Relaxed structures: Ge/Si0.4375Ge0.5625 on Si0.1875Ge0.8125(001)

Each layer is strained to the substrate's lattice, and an alloy is one quasirandom cell.

Bulk Si0.4375Ge0.5625, strained in its (001) plane (18 Ge and 14 Si atoms), relaxed in r2SCAN+rVV10:
32
Lattice="7.9323 0 0 0 7.9323 0 0 0 11.0037" pbc="T T T"
Si 7.903 0.013 0.688
Ge 0 3.95 0.66
Ge 3.966 3.984 0.687
Ge 3.997 7.915 0.716
Ge 1.97 3.989 2.097
Ge 5.963 3.99 2.096
Ge 1.949 7.91 2.069
Si 5.983 7.91 2.068
Si 5.988 5.987 3.437
Ge 5.958 1.944 3.466
Ge 1.975 1.974 3.497
Si 1.947 5.959 3.464
Si 3.975 1.97 4.833
Ge 3.974 5.963 4.775
Si 7.926 5.983 4.803
Si 7.924 1.951 4.859
Ge 3.966 0.015 6.218
Ge 3.997 3.951 6.189
Ge 7.901 3.981 6.161
Si 7.931 7.918 6.19
Si 1.95 7.91 7.549
Si 5.981 7.91 7.548
Ge 1.97 3.989 7.576
Si 5.962 3.987 7.573
Ge 1.944 1.944 8.944
Ge 5.989 1.974 8.914
Si 1.973 5.987 8.914
Si 5.959 5.957 8.885
Si 7.923 1.949 10.339
Ge 3.975 1.971 10.312
Ge 3.974 5.964 10.251
Ge 7.924 5.984 10.283

A superlattice of the two layers (75 Ge and 21 Si atoms), relaxed in r2SCAN:
96
Lattice="7.9323 0 0 0 7.9323 0 0 0 33.5496" pbc="T T T"
Ge 3.966 0.019 0.713
Ge 3.973 3.951 0.69
Ge 7.926 3.975 0.682
Ge 0.001 7.926 0.692
Ge 1.981 3.969 2.108
Ge 5.952 3.969 2.12
Ge 1.979 7.931 2.125
Ge 5.954 7.931 2.125
Ge 1.979 1.987 3.537
Ge 5.954 1.985 3.541
Ge 1.984 5.946 3.539
Ge 5.949 5.948 3.543
Ge 0.001 1.985 4.965
Ge 3.966 1.984 4.957
Ge 0.001 5.947 4.962
Ge 3.965 5.948 4.963
Ge 3.965 0.001 6.381
Ge 0 3.967 6.386
Ge 3.966 3.965 6.383
Ge 0.001 7.931 6.384
Ge 1.984 3.966 7.805
Ge 5.948 3.966 7.805
Ge 1.984 7.931 7.806
Ge 5.948 7.931 7.806
Ge 1.983 1.983 9.226
Ge 5.948 1.984 9.227
Ge 1.984 5.947 9.228
Ge 5.948 5.947 9.229
Ge 0.001 1.983 10.646
Ge 3.965 1.985 10.65
Ge 0.001 5.947 10.649
Ge 3.965 5.944 10.652
Ge 0 0.001 12.067
Ge 3.965 0 12.065
Ge 0.002 3.963 12.072
Ge 3.963 3.964 12.082
Ge 1.984 0.001 13.485
Ge 5.947 0.001 13.485
Ge 1.977 3.963 13.507
Ge 5.954 3.962 13.495
Ge 1.981 1.971 14.924
Ge 5.95 1.977 14.914
Ge 1.977 5.959 14.915
Ge 5.953 5.952 14.905
Ge 7.928 1.948 16.346
Ge 3.97 1.979 16.34
Ge 3.97 5.951 16.321
Ge 7.927 5.981 16.341
Ge -0.001 3.966 17.726
Ge 3.966 3.974 17.748
Si 7.908 7.929 17.746
Ge 3.992 7.923 17.756
Ge 1.952 7.91 19.124
Si 5.981 7.912 19.114
Ge 1.971 3.987 19.158
Ge 5.961 3.988 19.156
Ge 5.96 1.941 20.522
Si 1.951 5.959 20.519
Si 5.984 5.99 20.488
Ge 1.975 1.972 20.555
Ge 3.975 5.965 21.831
Si 7.924 1.95 21.914
Si 3.976 1.969 21.887
Si 7.925 5.986 21.852
Ge 3.998 3.951 23.241
Ge 7.901 3.983 23.21
Si 7.931 7.918 23.24
Ge 3.966 0.016 23.271
Ge 1.97 3.989 24.625
Si 5.963 3.988 24.622
Si 1.949 7.91 24.598
Si 5.982 7.91 24.596
Si 5.959 5.958 25.931
Ge 1.943 1.943 25.994
Ge 5.989 1.974 25.961
Si 1.973 5.989 25.96
Ge 3.974 5.968 27.295
Ge 7.923 5.985 27.328
Si 7.922 1.949 27.387
Ge 3.976 1.969 27.36
Si 7.9 0.013 28.741
Ge -0.001 3.951 28.709
Ge 3.966 3.987 28.729
Ge 4 7.914 28.772
Ge 1.974 3.993 30.14
Ge 5.958 3.993 30.139
Ge 1.946 7.908 30.119
Si 5.986 7.91 30.13
Ge 1.979 1.979 31.537
Ge 5.955 1.955 31.517
Si 1.947 5.956 31.513
Si 5.988 5.979 31.494
Ge 3.971 5.963 32.83
Si 3.971 1.975 32.883
Si 7.929 1.981 32.892
Si 7.93 5.955 32.852
